Relaxed crystal structures

MgFeO(BO3) (Pnma), relaxed in r2SCAN+U:
{"group": "Pnma", "cell": {"a": 9.279, "b": 3.099, "c": 9.394}, "sites": [["Mg", "4c", 0.1023, 0.25, 0.1858], ["Fe", "4c", 0.116, 0.25, 0.5721], ["B", "4c", 0.1678, 0.25, 0.8724], ["O", "4c", 0.008, 0.25, 0.3853], ["O", "4c", 0.0236, 0.25, 0.8665], ["O", "4c", 0.24, 0.25, 0.0031], ["O", "4c", 0.248, 0.25, 0.7465]]}

BaFeTeO6 (P312), relaxed in r2SCAN+U:
{"group": "P312", "cell": {"a": 5.182, "c": 5.787}, "sites": [["Ba", "1a", 0, 0, 0], ["Fe", "1d", "1/3", "2/3", 0.5], ["Te", "1f", "2/3", "1/3", 0.5], ["O", "6l", -0.0037, 0.3862, 0.6893]]}

FeVSbO6 (P42nm), relaxed in r2SCAN+U:
{"group": "P4_2nm", "cell": {"a": 4.574, "c": 9.153}, "sites": [["Fe", "2a", 0, 0, 0], ["V", "2a", 0, 0, 0.3317], ["Sb", "2a", 0, 0, 0.6643], ["O", "4c", 0.1916, 0.1916, 0.4941], ["O", "4c", 0.1951, 0.1951, 0.1679], ["O", "4c", 0.2044, 0.2044, 0.8276]]}
